Relaxed surfaces of Cr5B3 (I4/mcm)

Miller indices refer to the conventional cell with roughly a = 5.4 Å, c = 9.9 Å. A slab's termination, or an adsorbate's site, needn't be the most stable one. Unless it was free, the lattice is the bulk crystal's, which may come from another functional.

A (213) slab with Cl added as an adsorbate (B60ClCr100), relaxed in RPBE with the first 81 atoms held:
161
Lattice="6.3232 0 0 -1.599 23.982 0 0 0 24.1389" pbc="T T F"
Cr -1.377 23.938 6.048
B 0.605 5.789 6.563
B 4.326 7.884 6.621
B 1.179 8.887 6.627
B 2.948 17.762 6.569
B 0.345 19.863 6.62
B 3.543 20.825 6.62
Cr 2.359 4.594 6.668
Cr 4.709 16.58 6.671
Cr 3.957 0.355 6.796
Cr -0.061 12.362 6.834
B 3.482 22.535 6.787
Cr 1.534 1.723 6.924
Cr 0.081 3.75 6.892
B 1.147 10.573 6.947
Cr 3.894 13.704 6.95
Cr 2.43 15.717 6.895
Cr -0.856 21.66 6.93
B 5.642 1.693 6.961
Cr 4.713 5.759 7.019
Cr 3.116 9.652 6.974
Cr 0.732 17.736 7.018
Cr 2.311 7.102 7.097
B 1.686 13.683 7.082
Cr 4.666 19.062 7.1
Cr 1.558 21.625 7.126
Cr 5.526 9.644 7.155
B 0.376 23.519 7.339
Cr 3.953 3.024 7.373
B 4.362 11.516 7.383
Cr -0.011 15.002 7.39
Cr -0.058 7.494 7.663
Cr 2.284 19.475 7.658
Cr 2.35 11.931 8.193
Cr 4.706 23.938 8.314
B 1.967 3.356 8.384
B 4.313 15.338 8.381
B 4.599 1.307 8.523
B 0.646 13.29 8.537
B 5.144 4.35 8.573
B 1.176 16.34 8.577
Cr 0.78 5.262 8.721
Cr 3.947 7.904 8.723
Cr 3.137 17.244 8.73
Cr -0.02 19.887 8.725
Cr 1.534 9.25 8.766
Cr 0.006 11.223 8.817
Cr 3.889 21.233 8.755
Cr 2.373 23.207 8.798
Cr 4.739 13.197 8.927
Cr 2.397 1.192 8.952
Cr -0.028 2.529 9.033
Cr 3.155 5.195 8.992
Cr -0.813 17.174 8.996
B 5.144 6.109 9.057
Cr 2.324 14.538 9.053
B 1.177 18.096 9.059
B 1.742 21.109 9.146
B 5.704 9.124 9.162
Cr 3.972 10.452 9.333
B 4.323 19.079 9.349
Cr 0.008 22.443 9.316
B 1.965 7.091 9.354
Cr 3.963 2.952 9.813
Cr 0.008 14.946 9.829
Cr -0.027 7.44 10.32
B 1.98 10.842 10.306
Cr 2.334 19.431 10.318
B 4.344 22.814 10.324
B 0.635 20.769 10.544
Cr 1.61 3.38 10.593
B 4.597 8.779 10.552
B 5.133 11.809 10.582
Cr 3.978 15.374 10.607
B 1.19 23.796 10.58
Cr 4.754 0.734 10.655
Cr 5.488 4.707 10.699
Cr 0.779 12.731 10.654
Cr 1.529 16.698 10.709
Cr 3.961 6.693 10.819
Cr 0 18.684 10.819
Cr 2.434 8.681 10.94
Cr 4.794 20.672 10.929
Cr 0.82 0.655 10.986
Cr -0.015 10.008 11.046
Cr 3.169 12.648 10.988
Cr 2.345 21.995 11.032
B 2.789 1.578 11.058
B 3.324 4.608 11.086
B 5.135 13.571 11.06
B -0.634 16.6 11.093
B 5.942 2.544 11.333
Cr 1.624 5.949 11.319
B 1.981 14.556 11.314
Cr 3.989 17.939 11.318
Cr 3.958 10.436 11.825
Cr -0.007 22.423 11.812
Cr 3.951 2.936 12.306
B -0.368 6.295 12.285
Cr -0.009 14.922 12.329
B 2.001 18.29 12.289
B 2.218 4.264 12.476
B 4.581 16.262 12.49
B 2.779 7.278 12.581
Cr 4.774 8.197 12.649
Cr 1.62 10.865 12.607
B -1.176 19.272 12.579
Cr 0.815 20.194 12.643
Cr 4.001 22.83 12.585
Cr 3.183 0.189 12.712
Cr -0.794 12.195 12.699
Cr 1.593 2.164 12.823
Cr 3.938 14.167 12.826
Cr 0.064 4.137 12.873
Cr 3.973 5.483 12.914
Cr 0.817 8.127 12.913
Cr 2.43 16.14 12.885
Cr 0.022 17.483 12.913
Cr 3.186 20.125 12.909
B 0.953 0.097 13.103
B 2.777 9.037 13.059
B 3.324 12.082 13.112
B -1.175 21.028 13.062
B -0.366 10.06 13.28
Cr 1.614 13.425 13.309
B 2.011 22.031 13.259
Cr 5.572 1.455 13.445
Cr 1.655 5.893 13.975
Cr 4.041 17.895 13.974
Cr 0.012 22.366 14.25
B 3.56 1.871 14.256
Cr 3.952 10.359 14.255
B -0.364 13.837 14.286
Cr 2.395 3.743 14.483
Cr 5.61 6.28 14.543
Cr 4.767 15.741 14.498
Cr 1.66 18.302 14.538
Cr 3.207 7.627 14.618
Cr -0.731 19.63 14.62
B 4.637 23.685 14.557
B 0.452 2.813 14.692
Cr 4.806 3.734 14.666
Cr 1.508 9.641 14.726
B 2.284 11.715 14.651
Cr 0.866 15.692 14.717
Cr 3.894 21.65 14.745
Cr 2.43 23.665 14.689
Cr 1.661 1.023 14.805
Cr 0.096 11.652 14.809
Cr 3.95 13.046 14.826
B 2.835 14.833 14.836
B 0.42 4.498 15.013
B 3.595 5.503 15.017
Cr 5.544 8.77 14.959
B 2.79 16.543 15.014
B -0.343 17.492 15.014
Cr 1.616 20.788 14.969
B 0.993 7.599 15.072
B 3.377 19.603 15.069
Cr 1.401 13.434 15.674
Cl 0.113 12.257 17.168

A (213) slab with Cl added as an adsorbate (B60ClCr100), relaxed in RPBE with the first 81 atoms held:
161
Lattice="6.3232 0 0 -1.599 23.982 0 0 0 24.1389" pbc="T T F"
Cr -1.377 23.938 6.048
B 0.605 5.789 6.563
B 4.326 7.884 6.621
B 1.179 8.887 6.627
B 2.948 17.762 6.569
B 0.345 19.863 6.62
B 3.543 20.825 6.62
Cr 2.359 4.594 6.668
Cr 4.709 16.58 6.671
Cr 3.957 0.355 6.796
Cr -0.061 12.362 6.834
B 3.482 22.535 6.787
Cr 1.534 1.723 6.924
Cr 0.081 3.75 6.892
B 1.147 10.573 6.947
Cr 3.894 13.704 6.95
Cr 2.43 15.717 6.895
Cr -0.856 21.66 6.93
B 5.642 1.693 6.961
Cr 4.713 5.759 7.019
Cr 3.116 9.652 6.974
Cr 0.732 17.736 7.018
Cr 2.311 7.102 7.097
B 1.686 13.683 7.082
Cr 4.666 19.062 7.1
Cr 1.558 21.625 7.126
Cr 5.526 9.644 7.155
B 0.376 23.519 7.339
Cr 3.953 3.024 7.373
B 4.362 11.516 7.383
Cr -0.011 15.002 7.39
Cr -0.058 7.494 7.663
Cr 2.284 19.475 7.658
Cr 2.35 11.931 8.193
Cr 4.706 23.938 8.314
B 1.967 3.356 8.384
B 4.313 15.338 8.381
B 4.599 1.307 8.523
B 0.646 13.29 8.537
B 5.144 4.35 8.573
B 1.176 16.34 8.577
Cr 0.78 5.262 8.721
Cr 3.947 7.904 8.723
Cr 3.137 17.244 8.73
Cr -0.02 19.887 8.725
Cr 1.534 9.25 8.766
Cr 0.006 11.223 8.817
Cr 3.889 21.233 8.755
Cr 2.373 23.207 8.798
Cr 4.739 13.197 8.927
Cr 2.397 1.192 8.952
Cr -0.028 2.529 9.033
Cr 3.155 5.195 8.992
Cr -0.813 17.174 8.996
B 5.144 6.109 9.057
Cr 2.324 14.538 9.053
B 1.177 18.096 9.059
B 1.742 21.109 9.146
B 5.704 9.124 9.162
Cr 3.972 10.452 9.333
B 4.323 19.079 9.349
Cr 0.008 22.443 9.316
B 1.965 7.091 9.354
Cr 3.963 2.952 9.813
Cr 0.008 14.946 9.829
Cr -0.027 7.44 10.32
B 1.98 10.842 10.306
Cr 2.334 19.431 10.318
B 4.344 22.814 10.324
B 0.635 20.769 10.544
Cr 1.61 3.38 10.593
B 4.597 8.779 10.552
B 5.133 11.809 10.582
Cr 3.978 15.374 10.607
B 1.19 23.796 10.58
Cr 4.754 0.734 10.655
Cr 5.488 4.707 10.699
Cr 0.779 12.731 10.654
Cr 1.529 16.698 10.709
Cr 3.961 6.693 10.819
Cr 0 18.684 10.819
Cr 2.436 8.683 10.941
Cr 4.793 20.671 10.93
Cr 0.82 0.655 10.986
Cr -0.014 10.01 11.049
Cr 3.17 12.647 10.98
Cr 2.344 21.995 11.032
B 2.789 1.577 11.058
B 3.325 4.608 11.087
B 5.134 13.572 11.058
B -0.635 16.6 11.093
B 5.943 2.544 11.333
Cr 1.625 5.95 11.32
B 1.978 14.558 11.304
Cr 3.988 17.937 11.319
Cr 3.961 10.436 11.825
Cr -0.008 22.422 11.812
Cr 3.951 2.935 12.307
B -0.366 6.296 12.286
Cr -0.011 14.921 12.333
B 1.998 18.289 12.291
B 2.219 4.264 12.477
B 4.578 16.26 12.49
B 2.781 7.279 12.583
Cr 4.772 8.196 12.648
Cr 1.623 10.867 12.609
B -1.178 19.27 12.579
Cr 0.813 20.193 12.644
Cr 4.001 22.829 12.586
Cr 3.183 0.188 12.713
Cr -0.779 12.203 12.7
Cr 1.593 2.163 12.823
Cr 3.937 14.166 12.822
Cr 0.066 4.137 12.873
Cr 3.976 5.482 12.915
Cr 0.821 8.126 12.92
Cr 2.421 16.135 12.886
Cr 0.018 17.48 12.915
Cr 3.185 20.122 12.91
B 0.953 0.096 13.103
B 2.78 9.04 13.064
B 3.326 12.083 13.106
B -1.176 21.026 13.063
B -0.365 10.042 13.269
Cr 1.62 13.429 13.257
B 2.01 22.029 13.259
Cr 5.572 1.455 13.446
Cr 1.659 5.895 13.977
Cr 4.033 17.888 13.974
Cr 0.01 22.363 14.25
B 3.56 1.871 14.256
Cr 3.961 10.372 14.258
B -0.339 13.835 14.358
Cr 2.396 3.743 14.484
Cr 5.612 6.286 14.544
Cr 4.754 15.725 14.497
Cr 1.656 18.295 14.541
Cr 3.216 7.628 14.62
Cr -0.735 19.625 14.621
B 4.637 23.683 14.557
B 0.453 2.814 14.692
Cr 4.807 3.735 14.666
Cr 1.52 9.639 14.738
Cr 0.108 11.69 14.736
B 2.276 11.722 14.664
Cr 0.857 15.687 14.723
Cr 3.892 21.647 14.746
Cr 2.43 23.665 14.689
Cr 1.66 1.023 14.805
Cr 3.953 13.036 14.826
B 2.816 14.812 14.803
B 0.421 4.5 15.012
B 3.597 5.503 15.018
Cr 5.561 8.794 14.968
B 2.786 16.528 15.008
B -0.35 17.489 15.012
Cr 1.614 20.784 14.969
B 0.996 7.598 15.074
B 3.375 19.599 15.068
Cr 1.431 13.424 15.732
Cl 1.203 13.31 17.873

A (102) slab with Cl added as an adsorbate (B60ClCr100), relaxed in RPBE with the first 84 atoms held:
161
Lattice="10.9312 0 0 0 14.8216 0 0 0 22.5513" pbc="T T F"
B 2.006 3.832 5.867
B 7.471 3.832 5.867
B 3.46 11.242 5.867
B 8.925 11.242 5.867
Cr 1.71 1.655 6.058
Cr 7.176 1.655 6.058
Cr 3.755 9.065 6.058
Cr 9.221 9.065 6.058
Cr 1.025 5.677 6.343
Cr 6.49 5.677 6.343
Cr 4.441 13.088 6.343
Cr 9.906 13.088 6.343
B 3.354 2.927 6.438
B 8.82 2.927 6.438
Cr 5.432 3.474 6.385
Cr 10.898 3.474 6.385
B 2.111 10.337 6.438
B 7.577 10.337 6.438
Cr 0.033 10.885 6.385
Cr 5.499 10.885 6.385
B 2.728 7.137 6.451
B 8.194 7.137 6.451
B 2.737 14.548 6.451
B 8.203 14.548 6.451
Cr 4.436 1.084 6.56
Cr 9.902 1.084 6.56
Cr 1.03 8.494 6.56
Cr 6.495 8.494 6.56
Cr 3.556 5.054 6.848
Cr 9.022 5.054 6.848
Cr 1.909 12.465 6.848
Cr 7.375 12.465 6.848
B 0.576 1.84 7.746
B 6.042 1.84 7.746
Cr 4.532 7.067 7.7
Cr 9.998 7.067 7.7
B 4.89 9.25 7.746
B 10.355 9.25 7.746
Cr 0.933 14.478 7.7
Cr 6.399 14.478 7.7
Cr 1.763 3.675 8.04
Cr 7.228 3.675 8.04
Cr 3.703 11.086 8.04
Cr 9.169 11.086 8.04
Cr 2.712 1.372 8.14
Cr 8.177 1.372 8.14
Cr 2.754 8.782 8.14
Cr 8.22 8.782 8.14
B 5.426 5.05 8.173
B 10.891 5.05 8.173
B 0.04 12.461 8.173
B 5.505 12.461 8.173
Cr 1.769 6.432 8.334
Cr 7.234 6.432 8.334
Cr 3.697 13.842 8.334
Cr 9.162 13.842 8.334
B 4.803 0.891 8.619
B 10.268 0.891 8.619
Cr 4.48 3.051 8.609
Cr 9.946 3.051 8.609
B 0.663 8.301 8.619
B 6.128 8.301 8.619
Cr 0.985 10.462 8.609
Cr 6.451 10.462 8.609
Cr 3.645 5.074 9.576
Cr 9.11 5.074 9.576
B 3.384 7.237 9.574
B 8.85 7.237 9.574
Cr 1.821 12.485 9.576
Cr 7.286 12.485 9.576
B 2.081 14.648 9.574
B 7.547 14.648 9.574
Cr 0.904 1.675 9.887
Cr 6.37 1.675 9.887
Cr 4.561 9.086 9.887
Cr 10.027 9.086 9.887
B 2.696 3.054 10.026
B 8.161 3.054 10.026
Cr 0 6.76 10.026
Cr 5.466 6.76 10.026
B 2.77 10.465 10.026
B 8.235 10.465 10.026
Cr 0 14.17 10.026
Cr 5.466 14.17 10.026
Cr 0.897 4.428 10.177
Cr 6.369 4.433 10.162
Cr 4.561 11.844 10.164
Cr 10.026 11.845 10.163
Cr 3.642 1.035 10.474
Cr 9.113 1.038 10.478
B 2.081 6.284 10.469
B 7.547 6.283 10.477
Cr 1.82 8.446 10.475
Cr 7.288 8.445 10.475
B 3.385 13.692 10.476
B 8.852 13.695 10.476
Cr 4.484 3.054 11.434
B 4.801 5.221 11.429
B 10.271 5.214 11.448
Cr 0.983 10.467 11.442
Cr 6.452 10.468 11.441
B 0.664 12.628 11.431
B 6.131 12.627 11.431
Cr 9.95 3.062 11.477
Cr 3.695 7.092 11.717
Cr 9.168 7.075 11.721
Cr 1.769 14.498 11.714
Cr 7.24 14.499 11.72
B 5.429 1.053 11.873
B 10.895 1.071 11.886
Cr 2.716 4.735 11.878
Cr 8.168 4.738 11.91
B 0.037 8.467 11.883
B 5.505 8.47 11.881
Cr 2.754 12.146 11.909
Cr 8.222 12.148 11.91
Cr 1.758 2.441 12.021
Cr 7.224 2.438 12.007
Cr 3.704 9.846 12.011
Cr 9.167 9.847 12.01
B 0.593 4.274 12.341
B 6.029 4.271 12.305
Cr 0.943 6.451 12.325
Cr 6.394 6.453 12.345
B 4.891 11.677 12.305
B 10.356 11.681 12.306
Cr 10.004 13.869 12.349
Cr 4.537 13.856 12.351
Cr 3.571 1.039 13.19
Cr 9.035 1.056 13.204
Cr 1.911 8.465 13.202
Cr 7.377 8.469 13.201
B 8.792 3.184 13.505
Cr 4.396 5.013 13.482
Cr 9.901 5.056 13.527
Cr 1.031 12.442 13.489
Cr 6.494 12.437 13.491
B 3.368 3.161 13.597
B 2.725 6.382 13.596
B 8.191 6.382 13.587
B 2.11 10.595 13.611
B 7.573 10.596 13.614
B 2.729 13.791 13.599
B 8.198 13.795 13.599
Cr 1.009 0.426 13.7
Cr 6.492 0.429 13.707
Cr 5.44 2.625 13.659
Cr 4.43 7.834 13.708
Cr 9.894 7.855 13.711
Cr 0.032 10.042 13.667
Cr 5.497 10.042 13.667
Cr 10.9 2.641 13.772
Cr 7.162 4.445 13.981
Cr 3.757 11.864 13.992
Cr 9.218 11.869 13.989
Cr 1.762 4.416 14.054
B 2.047 2.228 14.16
B 7.482 2.278 14.175
B 3.456 9.686 14.183
B 8.922 9.696 14.187
Cl 10.877 4.311 15.586

A (102) slab with Cl added as an adsorbate (B60ClCr100), relaxed in RPBE with the first 84 atoms held:
161
Lattice="10.9312 0 0 0 14.8216 0 0 0 22.5513" pbc="T T F"
B 2.006 3.832 5.867
B 7.471 3.832 5.867
B 3.46 11.242 5.867
B 8.925 11.242 5.867
Cr 1.71 1.655 6.058
Cr 7.176 1.655 6.058
Cr 3.755 9.065 6.058
Cr 9.221 9.065 6.058
Cr 1.025 5.677 6.343
Cr 6.49 5.677 6.343
Cr 4.441 13.088 6.343
Cr 9.906 13.088 6.343
B 3.354 2.927 6.438
B 8.82 2.927 6.438
Cr 5.432 3.474 6.385
Cr 10.898 3.474 6.385
B 2.111 10.337 6.438
B 7.577 10.337 6.438
Cr 0.033 10.885 6.385
Cr 5.499 10.885 6.385
B 2.728 7.137 6.451
B 8.194 7.137 6.451
B 2.737 14.548 6.451
B 8.203 14.548 6.451
Cr 4.436 1.084 6.56
Cr 9.902 1.084 6.56
Cr 1.03 8.494 6.56
Cr 6.495 8.494 6.56
Cr 3.556 5.054 6.848
Cr 9.022 5.054 6.848
Cr 1.909 12.465 6.848
Cr 7.375 12.465 6.848
B 0.576 1.84 7.746
B 6.042 1.84 7.746
Cr 4.532 7.067 7.7
Cr 9.998 7.067 7.7
B 4.89 9.25 7.746
B 10.355 9.25 7.746
Cr 0.933 14.478 7.7
Cr 6.399 14.478 7.7
Cr 1.763 3.675 8.04
Cr 7.228 3.675 8.04
Cr 3.703 11.086 8.04
Cr 9.169 11.086 8.04
Cr 2.712 1.372 8.14
Cr 8.177 1.372 8.14
Cr 2.754 8.782 8.14
Cr 8.22 8.782 8.14
B 5.426 5.05 8.173
B 10.891 5.05 8.173
B 0.04 12.461 8.173
B 5.505 12.461 8.173
Cr 1.769 6.432 8.334
Cr 7.234 6.432 8.334
Cr 3.697 13.842 8.334
Cr 9.162 13.842 8.334
B 4.803 0.891 8.619
B 10.268 0.891 8.619
Cr 4.48 3.051 8.609
Cr 9.946 3.051 8.609
B 0.663 8.301 8.619
B 6.128 8.301 8.619
Cr 0.985 10.462 8.609
Cr 6.451 10.462 8.609
Cr 3.645 5.074 9.576
Cr 9.11 5.074 9.576
B 3.384 7.237 9.574
B 8.85 7.237 9.574
Cr 1.821 12.485 9.576
Cr 7.286 12.485 9.576
B 2.081 14.648 9.574
B 7.547 14.648 9.574
Cr 0.904 1.675 9.887
Cr 6.37 1.675 9.887
Cr 4.561 9.086 9.887
Cr 10.027 9.086 9.887
B 2.696 3.054 10.026
B 8.161 3.054 10.026
Cr 0 6.76 10.026
Cr 5.466 6.76 10.026
B 2.77 10.465 10.026
B 8.235 10.465 10.026
Cr 0 14.17 10.026
Cr 5.466 14.17 10.026
Cr 0.904 4.428 10.16
Cr 6.372 4.436 10.165
Cr 4.557 11.843 10.163
Cr 10.027 11.844 10.165
Cr 3.644 1.035 10.475
Cr 9.11 1.034 10.474
B 2.082 6.282 10.471
B 7.546 6.283 10.476
Cr 1.816 8.446 10.475
Cr 7.289 8.446 10.476
B 3.384 13.694 10.476
B 8.85 13.695 10.474
Cr 4.484 3.058 11.44
Cr 9.945 3.057 11.443
B 4.802 5.219 11.433
B 10.271 5.216 11.429
Cr 6.448 10.468 11.439
B 0.66 12.621 11.432
B 6.127 12.63 11.427
Cr 0.984 10.451 11.48
Cr 3.69 7.093 11.723
Cr 9.155 7.075 11.701
Cr 1.766 14.496 11.715
Cr 7.235 14.502 11.716
B 5.428 1.061 11.878
B 10.891 1.057 11.878
Cr 2.711 4.734 11.908
Cr 8.181 4.741 11.912
B 0.028 8.459 11.908
B 5.505 8.471 11.876
Cr 2.753 12.149 11.909
Cr 8.218 12.149 11.9
Cr 1.765 2.43 12.011
Cr 7.23 2.435 12.012
Cr 3.693 9.842 12.014
Cr 9.173 9.843 12.023
B 0.578 4.267 12.303
B 6.046 4.27 12.303
Cr 0.944 6.439 12.313
Cr 6.395 6.455 12.349
B 4.886 11.679 12.301
B 10.352 11.671 12.309
Cr 4.533 13.864 12.348
Cr 9.996 13.862 12.346
Cr 3.558 1.053 13.199
Cr 9.023 1.058 13.201
Cr 7.383 8.468 13.194
Cr 1.912 8.453 13.279
Cr 4.441 5.021 13.493
Cr 9.909 5.028 13.491
B 2.124 10.61 13.548
Cr 1.021 12.448 13.49
Cr 6.485 12.451 13.484
B 3.36 3.177 13.62
B 8.823 3.19 13.61
B 2.742 6.366 13.582
B 8.215 6.397 13.587
B 7.552 10.618 13.574
B 2.726 13.796 13.596
B 8.193 13.799 13.595
Cr 1.022 0.429 13.707
Cr 6.491 0.436 13.708
Cr 5.437 2.638 13.666
Cr 10.901 2.633 13.666
Cr 4.45 7.842 13.704
Cr 5.493 10.047 13.663
Cr 9.831 7.881 13.764
Cr 0.009 10.096 13.788
Cr 1.713 4.437 13.989
Cr 7.176 4.459 13.995
Cr 3.758 11.873 13.989
Cr 9.207 11.873 13.99
B 2.01 2.272 14.185
B 7.476 2.282 14.183
B 3.473 9.712 14.169
B 8.865 9.722 14.182
Cl 0.604 8.44 15.358

A (213) slab with CO added as an adsorbate (B60CCr100O), relaxed in RPBE with the first 81 atoms held:
162
Lattice="6.3232 0 0 -1.599 23.982 0 0 0 24.1389" pbc="T T F"
Cr -1.377 23.938 6.048
B 0.605 5.789 6.563
B 4.326 7.884 6.621
B 1.179 8.887 6.627
B 2.948 17.762 6.569
B 0.345 19.863 6.62
B 3.543 20.825 6.62
Cr 2.359 4.594 6.668
Cr 4.709 16.58 6.671
Cr 3.957 0.355 6.796
Cr -0.061 12.362 6.834
B 3.482 22.535 6.787
Cr 1.534 1.723 6.924
Cr 0.081 3.75 6.892
B 1.147 10.573 6.947
Cr 3.894 13.704 6.95
Cr 2.43 15.717 6.895
Cr -0.856 21.66 6.93
B 5.642 1.693 6.961
Cr 4.713 5.759 7.019
Cr 3.116 9.652 6.974
Cr 0.732 17.736 7.018
Cr 2.311 7.102 7.097
B 1.686 13.683 7.082
Cr 4.666 19.062 7.1
Cr 1.558 21.625 7.126
Cr 5.526 9.644 7.155
B 0.376 23.519 7.339
Cr 3.953 3.024 7.373
B 4.362 11.516 7.383
Cr -0.011 15.002 7.39
Cr -0.058 7.494 7.663
Cr 2.284 19.475 7.658
Cr 2.35 11.931 8.193
Cr 4.706 23.938 8.314
B 1.967 3.356 8.384
B 4.313 15.338 8.381
B 4.599 1.307 8.523
B 0.646 13.29 8.537
B 5.144 4.35 8.573
B 1.176 16.34 8.577
Cr 0.78 5.262 8.721
Cr 3.947 7.904 8.723
Cr 3.137 17.244 8.73
Cr -0.02 19.887 8.725
Cr 1.534 9.25 8.766
Cr 0.006 11.223 8.817
Cr 3.889 21.233 8.755
Cr 2.373 23.207 8.798
Cr 4.739 13.197 8.927
Cr 2.397 1.192 8.952
Cr -0.028 2.529 9.033
Cr 3.155 5.195 8.992
Cr -0.813 17.174 8.996
B 5.144 6.109 9.057
Cr 2.324 14.538 9.053
B 1.177 18.096 9.059
B 1.742 21.109 9.146
B 5.704 9.124 9.162
Cr 3.972 10.452 9.333
B 4.323 19.079 9.349
Cr 0.008 22.443 9.316
B 1.965 7.091 9.354
Cr 3.963 2.952 9.813
Cr 0.008 14.946 9.829
Cr -0.027 7.44 10.32
B 1.98 10.842 10.306
Cr 2.334 19.431 10.318
B 4.344 22.814 10.324
B 0.635 20.769 10.544
Cr 1.61 3.38 10.593
B 4.597 8.779 10.552
B 5.133 11.809 10.582
Cr 3.978 15.374 10.607
B 1.19 23.796 10.58
Cr 4.754 0.734 10.655
Cr 5.488 4.707 10.699
Cr 0.779 12.731 10.654
Cr 1.529 16.698 10.709
Cr 3.961 6.693 10.819
Cr 0 18.684 10.819
Cr 2.435 8.679 10.941
Cr 4.789 20.666 10.913
Cr 0.82 0.66 10.983
Cr -0.012 10.007 11.047
Cr 3.167 12.652 10.986
Cr 2.341 21.995 11.034
B 2.79 1.58 11.053
B 3.327 4.609 11.084
B 5.132 13.573 11.061
B -0.637 16.6 11.096
B 5.945 2.547 11.328
Cr 1.625 5.948 11.318
B 1.979 14.556 11.318
Cr 3.981 17.933 11.319
Cr 3.961 10.434 11.829
Cr -0.019 22.431 11.807
Cr 3.958 2.935 12.301
B -0.365 6.292 12.287
Cr -0.011 14.927 12.326
B 1.994 18.292 12.292
B 2.221 4.267 12.469
B 4.578 16.262 12.497
B 2.78 7.274 12.584
Cr 4.769 8.189 12.649
Cr 1.627 10.856 12.607
B -1.191 19.267 12.568
Cr 0.803 20.182 12.631
Cr 3.999 22.848 12.56
Cr 3.176 0.203 12.709
Cr -0.798 12.194 12.69
Cr 1.607 2.166 12.82
Cr 3.947 14.164 12.843
Cr 0.067 4.13 12.874
Cr 3.979 5.478 12.916
Cr 0.821 8.12 12.921
Cr 2.431 16.141 12.887
Cr 0.017 17.483 12.917
Cr 3.174 20.136 12.919
B -1.186 21.021 13.024
B 0.957 0.115 13.127
B 2.779 9.033 13.068
B 3.322 12.08 13.118
B -0.367 10.028 13.257
Cr 1.614 13.433 13.329
B 2.009 22.028 13.25
Cr 5.587 1.456 13.43
Cr 1.658 5.885 13.979
Cr 4.037 17.907 13.985
B 3.541 1.864 14.2
Cr -0.058 22.356 14.206
Cr 3.968 10.361 14.267
B -0.381 13.854 14.304
Cr 2.408 3.734 14.464
Cr 5.623 6.269 14.547
Cr 4.76 15.751 14.518
Cr 1.653 18.34 14.543
B 4.592 23.689 14.538
Cr 3.211 7.619 14.622
Cr -0.746 19.638 14.606
B 0.473 2.775 14.682
Cr 4.814 3.711 14.66
Cr 1.518 9.633 14.747
Cr 0.063 11.663 14.715
B 2.279 11.694 14.679
Cr 0.852 15.717 14.709
Cr 3.916 21.639 14.703
Cr 2.426 23.639 14.739
Cr 3.96 13.038 14.844
Cr 1.652 0.939 14.929
B 2.835 14.843 14.856
B 0.432 4.466 15.011
B 3.604 5.487 15.015
Cr 5.563 8.785 14.969
B 2.772 16.556 15.016
B -0.347 17.511 15.02
B 0.997 7.591 15.078
B 3.343 19.629 15.073
Cr 1.62 20.919 15.11
Cr 1.375 13.433 15.592
C 1.183 22.544 15.963
O 1.183 23.802 16.372
